Relaxed structures: Im-3m W(110) on P63/mmc MnAs(10-10)

6 cells of W(110) on 2 of MnAs(10-10), with [1-1-1] along [0001]; the film is strained by +3.9% and −3.4% in the plane and −0.1% along its normal. The learned potential PET-MAD placed the film on the substrate, for up to three pairs of terminations. DFT then relaxed up to 6 Å on each side of the interface, with the rest of the substrate held and the rest of the film rigid, and the same atoms of each slab alone.

The interface (As16Mn16W36), relaxed in r2SCAN+rVV10:
68
Lattice="0 5.6858 0 -7.472 0 0 0 0 38.4" pbc="T T F"
As -3.736 1.421 6.837
As 0 1.421 6.837
Mn -5.604 0 7.915
Mn -1.868 0 7.915
Mn -5.604 2.843 7.915
Mn -1.868 2.843 7.915
As -3.736 4.264 8.993
As 0 4.264 8.993
As -5.604 1.421 10.072
As -1.868 1.421 10.072
Mn -3.736 0 11.15
Mn 0 0 11.15
Mn -3.736 2.843 11.15
Mn 0 2.843 11.15
As -5.604 4.264 12.229
As -1.868 4.264 12.229
As -3.736 1.421 13.307
As 0 1.421 13.307
Mn -5.609 2.849 14.384
Mn -1.857 2.85 14.37
Mn -5.624 5.678 14.368
Mn -1.855 5.679 14.382
As -3.736 4.275 15.436
As -0.001 4.259 15.475
As -5.625 1.369 16.503
As -1.849 1.467 16.502
Mn -3.593 0.07 17.604
Mn -3.88 2.785 17.569
Mn -0.174 0.08 17.769
Mn -7.301 2.75 17.774
As -1.892 3.992 18.351
As -5.585 4.524 18.35
W -4.983 0.488 20.271
W -0.007 1.411 20.302
W -2.506 2.332 20.265
W -0.007 4.255 20.306
W -4.977 3.204 20.38
W -2.509 5.303 20.382
W -1.246 0.47 22.532
W -3.743 1.411 22.549
W -6.242 2.353 22.531
W -1.255 3.305 22.516
W -3.744 4.253 22.526
W -6.232 5.203 22.517
W -4.99 0.467 24.759
W -0.008 1.411 24.768
W -2.497 2.355 24.759
W -4.992 3.31 24.766
W -0.008 4.254 24.758
W -2.496 5.198 24.766
W -1.253 0.463 26.997
W -3.743 1.411 26.997
W -6.234 2.359 26.997
W -1.253 3.306 26.997
W -3.743 4.254 26.997
W -6.234 5.202 26.997
W -4.984 0.465 29.224
W -0.003 1.412 29.224
W -2.494 2.36 29.224
W -4.984 3.308 29.224
W -0.003 4.255 29.224
W -2.494 5.203 29.224
W -1.246 0.464 31.366
W -3.736 1.411 31.366
W -6.227 2.359 31.366
W -1.246 3.306 31.366
W -3.736 4.254 31.366
W -6.227 5.202 31.366

The strained slab of Im-3m W(110) alone (W36), relaxed in r2SCAN+rVV10:
36
Lattice="0 5.6858 0 -7.472 0 0 0 0 24" pbc="T T F"
W -4.995 0.47 6.488
W -0.014 1.417 6.488
W -2.504 2.365 6.488
W -4.995 3.312 6.488
W -0.014 4.26 6.488
W -2.505 5.208 6.488
W -1.26 0.469 8.637
W -3.75 1.417 8.637
W -6.241 2.364 8.637
W -1.26 3.312 8.637
W -3.751 4.26 8.637
W -6.241 5.207 8.637
W -4.996 0.469 10.886
W -0.015 1.417 10.886
W -2.506 2.365 10.886
W -4.996 3.312 10.886
W -0.015 4.26 10.886
W -2.506 5.207 10.886
W -1.261 0.469 13.118
W -3.752 1.417 13.118
W -6.242 2.365 13.118
W -1.261 3.312 13.118
W -3.752 4.26 13.118
W -6.242 5.207 13.118
W -4.993 0.47 15.345
W -0.011 1.418 15.345
W -2.502 2.366 15.345
W -4.993 3.313 15.345
W -0.011 4.261 15.345
W -2.502 5.209 15.345
W -1.254 0.469 17.488
W -3.745 1.417 17.488
W -6.236 2.365 17.488
W -1.254 3.312 17.488
W -3.745 4.26 17.488
W -6.236 5.208 17.488
